Relaxed structures from a DFT study of these cases:
- MoCl5 adsorbed on a full inhibitor layer of aniline (bound by aniline → C6H6N* + H*; 1.7 per nm²) on bare amorphous HfO2
- the reaction [C6H7N]* + MoCl5 → [C6H7N]·MoCl5 at a full inhibitor layer of aniline (bound by aniline → C6H6N* + H*; 1.7 per nm²) on bare amorphous HfO2
- MoCl5 adsorbed on a full inhibitor layer of aniline (bound by aniline → C6H6N* + H*; 1.7 per nm²), less one molecule per cell, on bare amorphous HfO2
- the reaction MoCl5 → MoCl4* + Cl* at a full inhibitor layer of aniline (bound by aniline → C6H6N* + H*; 1.7 per nm²), less one molecule per cell, on bare amorphous HfO2
- the reaction [C6H5N]H* + MoCl5 → [C6H5N]MoCl4* + HCl at a full inhibitor layer of aniline (bound by aniline → C6H6N* + H*; 1.7 per nm²), less one molecule per cell, on bare amorphous HfO2

They can include metastable forms and reference structures, such as a clean host or a free molecule. Learned potentials proposed many of the starting structures, and made any amorphous part.

A slab (C6H13Hf28NO59), relaxed in r2SCAN+rVV10 with the first 49 atoms held:
107
Lattice="11.0452 0 0 -0.3012 10.8186 0 0 0 25" pbc="T T F"
H 3.936 6.808 6
O 4.147 7.473 6.655
H 0.503 1.544 7.021
H 2.618 3.776 7.005
O 1.034 0.885 7.479
O 1.971 3.436 7.627
H 6.892 8.544 7.691
O 1.544 9.102 7.87
O 9.528 8.735 8.066
Hf 3.057 7.979 8.209
H 4.377 10.627 8.22
O 2.018 6.307 8.3
O 4.565 9.685 8.312
O 6.901 8.257 8.61
Hf -0.088 9.996 8.559
O 10.165 4.413 8.75
Hf 2.333 1.742 8.914
O 4.261 1.958 8.916
Hf 1.026 4.792 8.981
H 6.879 6.044 8.958
O 9.872 0.572 9.287
O 6.962 5.309 9.578
O 7.571 2.533 9.751
Hf 8.725 8.243 9.782
O 1.72 0.124 9.932
Hf 5.617 9.168 10.042
O 1.548 3.061 10.13
Hf 8.717 4.309 10.109
O 3.958 7.954 10.117
Hf 5.618 2.347 10.356
O 9.403 6.454 10.389
O 10.53 9.066 10.431
O 5.564 0.263 10.567
Hf 8.797 1.012 10.78
O 7.66 9.826 10.836
O 0.983 5.385 10.872
O 5.046 4.194 10.951
O 6.887 7.56 10.973
O 9.74 2.813 11.216
Hf 6.206 5.764 11.69
O 1.466 8.172 11.661
Hf 0.733 10.249 11.7
Hf -0.152 6.857 11.828
Hf 0.517 3.438 11.92
O 7.726 4.499 11.956
O 4.279 2.079 12.061
O 6.846 1.814 12.203
Hf 3.387 7.977 12.179
O 5.192 9.052 12.168
O 9.928 0.152 12.285
O 0.963 1.472 12.353
O 4.14 6.124 12.351
O 2.812 10.208 12.55
O 10.308 5.044 12.606
Hf 5.155 0.3 12.654
Hf 3.963 3.947 12.769
O 9.401 8.065 12.849
Hf 7.376 8.721 12.758
O 2.021 4.123 13.149
O 6.748 6.902 13.419
Hf 7.438 3.12 13.634
O 6.66 10.433 13.623
O 5.727 4.441 13.696
O 0.471 9.842 13.717
O 0.487 6.868 13.884
Hf 10.724 1.012 13.998
O -0.074 3.09 14.224
O 3.088 8.165 14.213
O 8.746 1.646 14.381
O 4.407 0.33 14.532
Hf 10.388 5.102 14.581
O 3.732 3.077 14.746
O 8.392 4.702 14.653
Hf 2.302 10.13 14.733
Hf 10.246 8.531 14.777
O 1.546 1.108 15.004
O 7.956 8.659 14.95
O 6.297 2.438 15.144
Hf 1.816 3.146 15.246
Hf 7.609 6.52 15.189
Hf 2.042 6.827 15.302
Hf 7.677 10.788 15.3
O 9.704 10.415 15.404
O 9.607 6.753 15.646
O 1.031 5.058 15.665
O 3.614 5.688 15.767
Hf 5.071 4.342 15.867
O 1.093 8.532 15.902
Hf 5.06 1.248 16.243
O 6.414 5.728 16.439
O 6.612 0.13 16.682
O 3.131 10.648 16.692
O 4.758 2.938 17.231
N 1.524 2.855 17.315
H 2.668 10.415 17.501
C 0.173 2.676 17.615
C 10.33 3.776 17.64
H 10.741 4.773 17.555
H 2.066 2.076 17.68
H 0.278 0.54 17.857
C 10.67 1.407 17.876
C 8.973 3.601 17.877
H 8.318 4.465 17.905
C 9.314 1.245 18.128
C 8.447 2.336 18.112
H 7.392 2.209 18.317
H 8.927 0.256 18.359

A slab (C6H13Hf28NO59), relaxed in r2SCAN+rVV10 with the first 49 atoms held:
107
Lattice="11.0452 0 0 -0.3012 10.8186 0 0 0 25" pbc="T T F"
H 3.936 6.808 6
O 4.147 7.473 6.655
H 0.503 1.544 7.021
H 2.618 3.776 7.005
O 1.034 0.885 7.479
O 1.971 3.436 7.627
H 6.892 8.544 7.691
O 1.544 9.102 7.87
O 9.528 8.735 8.066
Hf 3.057 7.979 8.209
H 4.377 10.627 8.22
O 2.018 6.307 8.3
O 4.565 9.685 8.312
O 6.901 8.257 8.61
Hf -0.088 9.996 8.559
O 10.165 4.413 8.75
Hf 2.333 1.742 8.914
O 4.261 1.958 8.916
Hf 1.026 4.792 8.981
H 6.879 6.044 8.958
O 9.872 0.572 9.287
O 6.962 5.309 9.578
O 7.571 2.533 9.751
Hf 8.725 8.243 9.782
O 1.72 0.124 9.932
Hf 5.617 9.168 10.042
O 1.548 3.061 10.13
Hf 8.717 4.309 10.109
O 3.958 7.954 10.117
Hf 5.618 2.347 10.356
O 9.403 6.454 10.389
O 10.53 9.066 10.431
O 5.564 0.263 10.567
Hf 8.797 1.012 10.78
O 7.66 9.826 10.836
O 0.983 5.385 10.872
O 5.046 4.194 10.951
O 6.887 7.56 10.973
O 9.74 2.813 11.216
Hf 6.206 5.764 11.69
O 1.466 8.172 11.661
Hf 0.733 10.249 11.7
Hf -0.152 6.857 11.828
Hf 0.517 3.438 11.92
O 7.726 4.499 11.956
O 4.279 2.079 12.061
O 6.846 1.814 12.203
Hf 3.387 7.977 12.179
O 5.192 9.052 12.168
O 9.925 0.151 12.286
O 0.96 1.472 12.345
O 4.141 6.125 12.347
O 10.294 5.043 12.582
O 2.814 10.208 12.554
Hf 5.157 0.297 12.653
Hf 3.961 3.947 12.769
Hf 7.383 8.721 12.754
O 9.406 8.064 12.854
O 2.018 4.132 13.168
O 6.76 6.899 13.417
Hf 7.436 3.12 13.632
O 6.666 10.43 13.618
O 5.726 4.451 13.683
O 0.472 9.841 13.717
O 0.498 6.847 13.876
Hf 10.719 1.017 13.996
O -0.083 3.095 14.206
O 3.071 8.15 14.221
O 8.73 1.642 14.388
O 4.432 0.304 14.537
Hf 10.388 5.111 14.553
O 3.74 3.057 14.746
O 8.4 4.686 14.685
Hf 2.306 10.13 14.736
Hf 10.252 8.544 14.789
O 1.535 1.114 14.984
O 7.95 8.659 14.958
O 6.287 2.474 15.148
Hf 7.613 6.527 15.19
Hf 1.824 3.141 15.25
Hf 2.012 6.808 15.309
Hf 7.675 10.775 15.3
O 9.704 10.422 15.403
O 9.61 6.756 15.628
O 0.961 5.038 15.725
O 3.571 5.638 15.746
Hf 5.082 4.348 15.853
O 1.074 8.521 15.897
Hf 5.036 1.271 16.246
O 6.392 5.757 16.426
O 6.623 0.196 16.686
O 3.1 10.686 16.689
H 10.39 3.311 16.856
O 4.793 2.971 17.249
N 1.883 2.772 17.314
C 10.548 2.407 17.434
H 2.448 10.721 17.4
H 8.452 1.985 17.555
C 9.449 1.668 17.85
C 0.815 2.082 17.839
H 2.744 2.71 17.846
C 9.611 0.574 18.692
C 0.949 1.007 18.743
H 8.752 0.005 19.027
C 10.893 0.267 19.148
H 1.932 0.781 19.15
H 10.735 10.264 19.84

A slab (C6H13Hf28NO59), relaxed in r2SCAN+rVV10 with the first 49 atoms held:
107
Lattice="11.0452 0 0 -0.3012 10.8186 0 0 0 25" pbc="T T F"
H 3.936 6.808 6
O 4.147 7.473 6.655
H 0.503 1.544 7.021
H 2.618 3.776 7.005
O 1.034 0.885 7.479
O 1.971 3.436 7.627
H 6.892 8.544 7.691
O 1.544 9.102 7.87
O 9.528 8.735 8.066
Hf 3.057 7.979 8.209
H 4.377 10.627 8.22
O 2.018 6.307 8.3
O 4.565 9.685 8.312
O 6.901 8.257 8.61
Hf -0.088 9.996 8.559
O 10.165 4.413 8.75
Hf 2.333 1.742 8.914
O 4.261 1.958 8.916
Hf 1.026 4.792 8.981
H 6.879 6.044 8.958
O 9.872 0.572 9.287
O 6.962 5.309 9.578
O 7.571 2.533 9.751
Hf 8.725 8.243 9.782
O 1.72 0.124 9.932
Hf 5.617 9.168 10.042
O 1.548 3.061 10.13
Hf 8.717 4.309 10.109
O 3.958 7.954 10.117
Hf 5.618 2.347 10.356
O 9.403 6.454 10.389
O 10.53 9.066 10.431
O 5.564 0.263 10.567
Hf 8.797 1.012 10.78
O 7.66 9.826 10.836
O 0.983 5.385 10.872
O 5.046 4.194 10.951
O 6.887 7.56 10.973
O 9.74 2.813 11.216
Hf 6.206 5.764 11.69
O 1.466 8.172 11.661
Hf 0.733 10.249 11.7
Hf -0.152 6.857 11.828
Hf 0.517 3.438 11.92
O 7.726 4.499 11.956
O 4.279 2.079 12.061
O 6.846 1.814 12.203
Hf 3.387 7.977 12.179
O 5.192 9.052 12.168
O 9.919 0.146 12.286
O 0.961 1.465 12.342
O 4.136 6.126 12.346
O 10.308 5.049 12.603
O 2.813 10.218 12.56
Hf 5.149 0.295 12.654
Hf 7.385 8.715 12.748
Hf 3.966 3.945 12.766
O 9.409 8.071 12.85
O 2.027 4.109 13.16
O 6.761 6.9 13.419
Hf 7.441 3.128 13.626
O 6.666 10.427 13.599
O 5.728 4.46 13.676
O 0.471 9.85 13.719
O 0.497 6.864 13.883
Hf 10.713 1.017 13.981
O -0.084 3.088 14.18
O 3.082 8.168 14.218
O 8.732 1.642 14.392
O 4.453 0.299 14.551
Hf 10.399 5.1 14.581
O 8.399 4.699 14.661
O 3.744 3.065 14.757
Hf 10.258 8.548 14.786
Hf 2.312 10.142 14.75
O 7.964 8.663 14.948
O 1.519 1.103 15.003
O 6.293 2.494 15.14
Hf 1.826 3.121 15.239
Hf 7.631 6.525 15.191
Hf 2.03 6.829 15.311
Hf 7.669 10.765 15.276
O 9.703 10.441 15.433
O 9.625 6.763 15.631
O 1.027 5.042 15.672
Hf 5.091 4.379 15.848
O 3.61 5.7 15.768
O 1.089 8.545 15.897
Hf 5.061 1.304 16.256
O 6.419 5.76 16.436
O 6.66 0.23 16.686
O 3.09 10.777 16.704
H 10.637 1.883 16.753
H 8.434 2.939 17.19
C 10.575 2.8 17.334
N 1.93 2.91 17.34
O 4.827 3.008 17.251
H 2.735 0.155 17.382
C 9.335 3.368 17.619
H 2.74 3.237 17.858
C 0.723 3.346 17.852
C 9.243 4.459 18.474
H 8.279 4.899 18.697
C 0.603 4.408 18.767
C 10.409 4.948 19.066
H 1.505 4.827 19.202
H 10.348 5.777 19.763

A slab (C6H13Hf28NO59), relaxed in r2SCAN+rVV10 with the first 49 atoms held:
107
Lattice="11.0452 0 0 -0.3012 10.8186 0 0 0 25" pbc="T T F"
H 3.936 6.808 6
O 4.147 7.473 6.655
H 0.503 1.544 7.021
H 2.618 3.776 7.005
O 1.034 0.885 7.479
O 1.971 3.436 7.627
H 6.892 8.544 7.691
O 1.544 9.102 7.87
O 9.528 8.735 8.066
Hf 3.057 7.979 8.209
H 4.377 10.627 8.22
O 2.018 6.307 8.3
O 4.565 9.685 8.312
O 6.901 8.257 8.61
Hf -0.088 9.996 8.559
O 10.165 4.413 8.75
Hf 2.333 1.742 8.914
O 4.261 1.958 8.916
Hf 1.026 4.792 8.981
H 6.879 6.044 8.958
O 9.872 0.572 9.287
O 6.962 5.309 9.578
O 7.571 2.533 9.751
Hf 8.725 8.243 9.782
O 1.72 0.124 9.932
Hf 5.617 9.168 10.042
O 1.548 3.061 10.13
Hf 8.717 4.309 10.109
O 3.958 7.954 10.117
Hf 5.618 2.347 10.356
O 9.403 6.454 10.389
O 10.53 9.066 10.431
O 5.564 0.263 10.567
Hf 8.797 1.012 10.78
O 7.66 9.826 10.836
O 0.983 5.385 10.872
O 5.046 4.194 10.951
O 6.887 7.56 10.973
O 9.74 2.813 11.216
Hf 6.206 5.764 11.69
O 1.466 8.172 11.661
Hf 0.733 10.249 11.7
Hf -0.152 6.857 11.828
Hf 0.517 3.438 11.92
O 7.726 4.499 11.956
O 4.279 2.079 12.061
O 6.846 1.814 12.203
Hf 3.387 7.977 12.179
O 5.192 9.052 12.168
O 9.931 0.148 12.285
O 0.965 1.475 12.36
O 4.133 6.124 12.352
O 10.305 5.042 12.595
O 2.817 10.208 12.557
Hf 5.155 0.301 12.655
Hf 7.384 8.716 12.749
Hf 3.96 3.945 12.773
O 9.412 8.067 12.852
O 2.009 4.123 13.166
O 6.759 6.901 13.415
Hf 7.435 3.121 13.634
O 6.66 10.425 13.603
O 5.731 4.457 13.676
O 0.476 9.855 13.727
O 0.502 6.854 13.882
Hf 10.718 1.011 13.994
O 10.942 3.085 14.235
O 3.081 8.16 14.222
O 8.737 1.633 14.384
O 4.429 0.352 14.533
Hf 10.402 5.113 14.569
O 3.742 3.096 14.744
O 8.411 4.689 14.679
Hf 2.332 10.133 14.745
Hf 10.261 8.546 14.791
O 7.964 8.662 14.945
O 1.537 1.113 15.027
O 6.288 2.457 15.127
Hf 1.806 3.122 15.238
Hf 7.623 6.523 15.184
Hf 2.031 6.822 15.32
Hf 7.667 10.768 15.278
O 9.703 10.436 15.439
O 9.62 6.761 15.635
O 0.997 5.039 15.721
O 3.588 5.682 15.815
Hf 5.08 4.358 15.854
O 1.076 8.523 15.902
Hf 5.059 1.273 16.279
O 6.408 5.761 16.42
O 6.669 0.214 16.696
O 3.191 10.606 16.668
O 4.843 2.986 17.244
H 0.238 0.684 17.259
N 1.732 2.887 17.306
H 2.616 10.553 17.447
H 2.08 3.736 17.745
C 0.94 0.723 18.082
C 1.768 1.849 18.228
H 0.087 9.611 18.813
C 0.727 10.473 18.964
C 2.646 1.877 19.327
H 3.299 2.733 19.451
C 1.622 10.499 20.031
C 2.719 0.808 20.209
H 1.686 9.664 20.717
H 3.415 0.854 21.039

A slab (C6Cl5H13Hf28MoNO59, net moment 1 μB), relaxed in r2SCAN+rVV10 with the first 49 atoms held:
113
Lattice="11.0452 0 0 -0.3012 10.8186 0 0 0 27.5" pbc="T T F"
H 3.936 6.808 6
O 4.147 7.473 6.655
H 0.503 1.544 7.021
H 2.618 3.776 7.005
O 1.034 0.885 7.479
O 1.971 3.436 7.627
H 6.892 8.544 7.691
O 1.544 9.102 7.869
O 9.528 8.735 8.066
Hf 3.057 7.979 8.209
H 4.377 10.627 8.22
O 2.018 6.307 8.3
O 4.565 9.685 8.312
O 6.901 8.257 8.61
Hf -0.088 9.996 8.559
O 10.165 4.413 8.75
Hf 2.333 1.742 8.914
O 4.261 1.958 8.916
Hf 1.026 4.792 8.981
H 6.879 6.044 8.958
O 9.872 0.572 9.287
O 6.962 5.309 9.578
O 7.571 2.533 9.751
Hf 8.725 8.243 9.782
O 1.72 0.124 9.932
Hf 5.617 9.168 10.042
O 1.548 3.061 10.13
Hf 8.717 4.309 10.109
O 3.958 7.954 10.117
Hf 5.618 2.347 10.356
O 9.403 6.454 10.389
O 10.53 9.066 10.431
O 5.564 0.263 10.567
Hf 8.797 1.012 10.78
O 7.66 9.826 10.836
O 0.983 5.385 10.872
O 5.046 4.194 10.951
O 6.887 7.56 10.973
O 9.74 2.813 11.215
Hf 6.206 5.764 11.69
O 1.466 8.172 11.661
Hf 0.733 10.249 11.7
Hf -0.152 6.857 11.828
Hf 0.517 3.438 11.92
O 7.726 4.499 11.956
O 4.279 2.079 12.061
O 6.846 1.814 12.203
Hf 3.387 7.977 12.179
O 5.192 9.052 12.168
O 9.968 0.169 12.236
O 1.003 1.483 12.335
O 4.214 6.121 12.41
O 10.283 5.041 12.614
O 2.85 10.171 12.595
Hf 5.161 0.304 12.685
O 9.39 8.115 12.708
Hf 3.981 3.969 12.77
Hf 7.373 8.696 12.752
O 2.044 4.043 13.098
O 6.87 6.812 13.428
Hf 7.585 3.136 13.517
O 6.652 10.451 13.562
O 5.807 4.189 13.704
O 0.431 9.899 13.667
O 0.363 6.923 13.935
Hf 10.77 1.035 13.957
O 8.856 1.704 14.226
O -0.078 3.118 14.233
O 2.863 8.052 14.256
Hf 10.342 5.154 14.582
O 4.438 0.269 14.668
Hf 10.127 8.598 14.679
Hf 2.227 10.056 14.714
O 8.339 4.701 14.803
O 8.017 8.741 14.811
O 3.704 3.505 14.875
O 1.607 1.123 15.017
O 6.58 2.089 15.113
Hf 7.97 0.108 15.206
Hf 1.767 3.134 15.267
Hf 7.518 6.603 15.342
O 9.663 10.532 15.369
O 1.072 5.071 15.586
O 9.524 6.807 15.574
Hf 1.747 6.999 15.661
Cl 5.378 8.233 15.673
Hf 5.435 3.54 15.805
O 0.846 8.774 15.809
O 6.123 5.379 16.316
Hf 5.016 0.427 16.576
O 3.561 6.296 16.609
O 3.018 10.084 16.731
O 6.581 10.784 16.818
O 4.796 2.248 17.137
H 0.028 0.791 17.238
N 1.556 2.955 17.311
Mo 5.022 6.626 17.491
H 2.406 9.932 17.476
H 1.681 3.826 17.825
Cl 7.462 7.312 17.858
C 0.806 0.744 17.988
Cl 1.124 6.865 18.035
C 1.659 1.84 18.157
H -0.006 9.568 18.588
C 0.652 10.412 18.754
Cl 4.49 8.294 18.976
Cl 5.025 4.998 19.095
C 2.631 1.769 19.168
H 3.291 2.614 19.32
C 1.648 10.335 19.725
C 2.773 0.62 19.936
H 1.767 9.433 20.312
H 3.535 0.587 20.707

A slab (C6H13Hf28NO59), relaxed in r2SCAN+rVV10 with the first 49 atoms held:
107
Lattice="11.0452 0 0 -0.3012 10.8186 0 0 0 25" pbc="T T F"
H 3.936 6.808 6
O 4.147 7.473 6.655
H 0.503 1.544 7.021
H 2.618 3.776 7.005
O 1.034 0.885 7.479
O 1.971 3.436 7.627
H 6.892 8.544 7.691
O 1.544 9.102 7.87
O 9.528 8.735 8.066
Hf 3.057 7.979 8.209
H 4.377 10.627 8.22
O 2.018 6.307 8.3
O 4.565 9.685 8.312
O 6.901 8.257 8.61
Hf -0.088 9.996 8.559
O 10.165 4.413 8.75
Hf 2.333 1.742 8.914
O 4.261 1.958 8.916
Hf 1.026 4.792 8.981
H 6.879 6.044 8.958
O 9.872 0.572 9.287
O 6.962 5.309 9.578
O 7.571 2.533 9.751
Hf 8.725 8.243 9.782
O 1.72 0.124 9.932
Hf 5.617 9.168 10.042
O 1.548 3.061 10.13
Hf 8.717 4.309 10.109
O 3.958 7.954 10.117
Hf 5.618 2.347 10.356
O 9.403 6.454 10.389
O 10.53 9.066 10.431
O 5.564 0.263 10.567
Hf 8.797 1.012 10.78
O 7.66 9.826 10.836
O 0.983 5.385 10.872
O 5.046 4.194 10.951
O 6.887 7.56 10.973
O 9.74 2.813 11.216
Hf 6.206 5.764 11.69
O 1.466 8.172 11.661
Hf 0.733 10.249 11.7
Hf -0.152 6.857 11.828
Hf 0.517 3.438 11.92
O 7.726 4.499 11.956
O 4.279 2.079 12.061
O 6.846 1.814 12.203
Hf 3.387 7.977 12.179
O 5.192 9.052 12.168
O 9.917 0.146 12.287
O 0.96 1.466 12.341
O 4.137 6.126 12.347
O 10.308 5.049 12.603
O 2.813 10.218 12.559
Hf 5.149 0.295 12.654
Hf 7.386 8.716 12.747
Hf 3.966 3.945 12.768
O 9.409 8.07 12.85
O 2.027 4.108 13.163
O 6.761 6.901 13.419
Hf 7.442 3.128 13.624
O 6.667 10.428 13.598
O 5.729 4.461 13.676
O 0.471 9.85 13.719
O 0.499 6.862 13.883
Hf 10.713 1.017 13.981
O -0.084 3.088 14.179
O 3.082 8.168 14.218
O 8.732 1.643 14.392
O 4.454 0.296 14.551
Hf 10.398 5.099 14.582
O 8.398 4.701 14.66
O 3.746 3.062 14.757
Hf 10.259 8.549 14.786
Hf 2.313 10.143 14.751
O 7.964 8.664 14.948
O 1.52 1.103 15
O 6.294 2.493 15.137
Hf 1.827 3.121 15.241
Hf 7.631 6.529 15.189
Hf 2.03 6.829 15.31
Hf 7.668 10.767 15.275
O 9.703 10.441 15.434
O 9.625 6.764 15.63
O 1.025 5.041 15.676
Hf 5.094 4.38 15.845
O 3.609 5.696 15.763
O 1.089 8.545 15.896
Hf 5.059 1.307 16.255
O 6.418 5.765 16.435
O 6.658 0.231 16.684
O 3.086 10.785 16.704
H 10.662 1.858 16.752
H 8.457 2.933 17.142
O 4.834 3.011 17.25
C 10.596 2.783 17.319
N 1.95 2.896 17.341
H 2.727 0.182 17.373
C 9.355 3.362 17.578
C 0.738 3.332 17.846
H 2.758 3.228 17.858
C 9.256 4.465 18.417
H 8.292 4.914 18.618
C 0.61 4.401 18.753
C 10.415 4.951 19.026
H 1.507 4.817 19.201
H 10.348 5.787 19.713

A slab (C6Cl5H13Hf28MoNO59, net moment 1 μB), relaxed in r2SCAN+rVV10 with the first 49 atoms held:
113
Lattice="11.0452 0 0 -0.3012 10.8186 0 0 0 27.5" pbc="T T F"
H 3.936 6.808 6
O 4.147 7.473 6.655
H 0.503 1.544 7.021
H 2.618 3.776 7.005
O 1.034 0.885 7.479
O 1.971 3.436 7.627
H 6.892 8.544 7.691
O 1.544 9.102 7.869
O 9.528 8.735 8.066
Hf 3.057 7.979 8.209
H 4.377 10.627 8.22
O 2.018 6.307 8.3
O 4.565 9.685 8.312
O 6.901 8.257 8.61
Hf -0.088 9.996 8.559
O 10.165 4.413 8.75
Hf 2.333 1.742 8.914
O 4.261 1.958 8.916
Hf 1.026 4.792 8.981
H 6.879 6.044 8.958
O 9.872 0.572 9.287
O 6.962 5.309 9.578
O 7.571 2.533 9.751
Hf 8.725 8.243 9.782
O 1.72 0.124 9.932
Hf 5.617 9.168 10.042
O 1.548 3.061 10.13
Hf 8.717 4.309 10.109
O 3.958 7.954 10.117
Hf 5.618 2.347 10.356
O 9.403 6.454 10.389
O 10.53 9.066 10.431
O 5.564 0.263 10.567
Hf 8.797 1.012 10.78
O 7.66 9.826 10.836
O 0.983 5.385 10.872
O 5.046 4.194 10.951
O 6.887 7.56 10.973
O 9.74 2.813 11.215
Hf 6.206 5.764 11.69
O 1.466 8.172 11.661
Hf 0.733 10.249 11.7
Hf -0.152 6.857 11.828
Hf 0.517 3.438 11.92
O 7.726 4.499 11.956
O 4.279 2.079 12.061
O 6.846 1.814 12.203
Hf 3.387 7.977 12.179
O 5.192 9.052 12.168
O 9.894 0.183 12.316
O 4.157 6.143 12.31
O 0.956 1.477 12.365
O 2.808 10.21 12.548
Hf 5.118 0.294 12.647
O 10.327 5.044 12.627
Hf 3.949 3.991 12.712
Hf 7.391 8.723 12.729
O 9.424 8.074 12.826
O 1.997 4.082 13.184
O 6.776 6.897 13.393
O 6.666 10.431 13.567
Hf 7.367 3.14 13.678
O 5.737 4.452 13.656
O 0.452 9.901 13.712
O 0.506 6.831 13.921
Hf 10.716 1.046 14.024
O 3.05 8.15 14.232
O -0.073 3.084 14.263
O 8.667 1.669 14.443
O 3.857 2.972 14.456
O 4.462 0.251 14.566
Hf 10.418 5.079 14.615
O 8.404 4.678 14.653
Hf 10.252 8.553 14.783
Hf 2.275 10.101 14.754
O 7.967 8.644 14.917
O 1.558 1.178 15.062
Hf 2.01 3.17 15.134
O 3.507 5.498 15.234
Hf 7.618 6.513 15.151
Hf 7.667 10.728 15.248
Hf 2.006 6.823 15.367
O 9.701 10.447 15.43
O 6.204 2.644 15.47
O 9.618 6.752 15.628
Hf 4.972 4.336 15.796
O 1.042 4.962 15.765
O 1.014 8.616 15.829
Hf 4.947 1.147 16.317
O 6.255 5.796 16.26
O 6.595 0.111 16.571
O 3.09 10.526 16.658
O 3.481 2.865 16.754
H 10.472 2.686 17.357
H 8.096 3.425 17.381
H 2.516 10.633 17.442
C 10.179 3.614 17.841
C 8.855 4.021 17.879
Cl 2.702 7.294 17.854
H 3.548 6.238 18.132
N 1.406 3.936 18.52
C 0.112 4.369 18.514
Cl 4.631 4.825 18.483
C 8.498 5.181 18.567
H 7.46 5.485 18.602
Mo 2.862 3.035 18.742
Cl 1.637 0.996 18.787
Cl 5.027 1.487 18.811
C 10.798 5.533 19.204
C 9.47 5.93 19.22
H 0.515 6.092 19.73
H 9.19 6.823 19.766
Cl 3.099 3.149 21.036

A slab (C6Cl4H12Hf28MoNO59, net moment 1 μB), relaxed in r2SCAN+rVV10 with the first 49 atoms held:
111
Lattice="11.0452 0 0 -0.3012 10.8186 0 0 0 27.5" pbc="T T F"
H 3.936 6.808 6
O 4.147 7.473 6.655
H 0.503 1.544 7.021
H 2.618 3.776 7.005
O 1.034 0.885 7.479
O 1.971 3.436 7.627
H 6.892 8.544 7.691
O 1.544 9.102 7.869
O 9.528 8.735 8.066
Hf 3.057 7.979 8.209
H 4.377 10.627 8.22
O 2.018 6.307 8.3
O 4.565 9.685 8.312
O 6.901 8.257 8.61
Hf -0.088 9.996 8.559
O 10.165 4.413 8.75
Hf 2.333 1.742 8.914
O 4.261 1.958 8.916
Hf 1.026 4.792 8.981
H 6.879 6.044 8.958
O 9.872 0.572 9.287
O 6.962 5.309 9.578
O 7.571 2.533 9.751
Hf 8.725 8.243 9.782
O 1.72 0.124 9.932
Hf 5.617 9.168 10.042
O 1.548 3.061 10.13
Hf 8.717 4.309 10.109
O 3.958 7.954 10.117
Hf 5.618 2.347 10.356
O 9.403 6.454 10.389
O 10.53 9.066 10.431
O 5.564 0.263 10.567
Hf 8.797 1.012 10.78
O 7.66 9.826 10.836
O 0.983 5.385 10.872
O 5.046 4.194 10.951
O 6.887 7.56 10.973
O 9.74 2.813 11.215
Hf 6.206 5.764 11.69
O 1.466 8.172 11.661
Hf 0.733 10.249 11.7
Hf -0.152 6.857 11.828
Hf 0.517 3.438 11.92
O 7.726 4.499 11.956
O 4.279 2.079 12.061
O 6.846 1.814 12.203
Hf 3.387 7.977 12.179
O 5.192 9.052 12.168
O 9.898 0.169 12.319
O 4.149 6.148 12.296
O 0.953 1.472 12.372
O 2.806 10.22 12.549
Hf 5.116 0.297 12.645
O 10.325 5.044 12.631
Hf 3.949 4 12.721
Hf 7.393 8.724 12.73
O 9.436 8.069 12.845
O 1.987 4.079 13.187
O 6.776 6.904 13.393
O 5.737 4.468 13.633
O 6.663 10.421 13.576
Hf 7.343 3.143 13.69
O 0.466 9.878 13.733
O 0.526 6.817 13.895
Hf 10.71 1.035 14.028
O 3.054 8.17 14.225
O -0.082 3.071 14.266
O 8.659 1.653 14.447
O 3.853 2.979 14.462
O 4.461 0.271 14.564
Hf 10.408 5.048 14.615
O 8.405 4.665 14.659
Hf 10.252 8.551 14.798
Hf 2.301 10.114 14.768
O 7.981 8.637 14.925
O 1.55 1.165 15.07
Hf 2.003 3.156 15.139
O 3.512 5.532 15.132
Hf 7.621 6.504 15.147
Hf 1.976 6.808 15.283
Hf 7.666 10.72 15.256
O 9.709 10.438 15.445
O 6.182 2.689 15.463
O 9.631 6.737 15.618
Hf 4.922 4.386 15.838
O 1.041 4.967 15.77
O 1.051 8.541 15.88
Hf 4.952 1.199 16.316
O 6.265 5.8 16.257
O 6.592 0.144 16.566
O 3.439 2.879 16.739
O 3.112 10.552 16.671
H 10.53 2.266 17.297
H 8.063 2.663 17.349
H 2.556 10.668 17.472
C 10.112 3.154 17.763
C 8.743 3.365 17.819
Cl 4.252 5.136 18.271
N 1.271 3.79 18.448
C -0.068 4.048 18.419
C 8.229 4.466 18.503
H 7.158 4.609 18.573
Cl 5.202 1.815 18.741
Mo 2.842 3.136 18.721
Cl 1.914 0.946 18.988
C 10.464 5.17 19.082
C 9.092 5.371 19.114
H 0.102 5.842 19.587
H 8.691 6.224 19.648
Cl 3.146 3.432 20.984
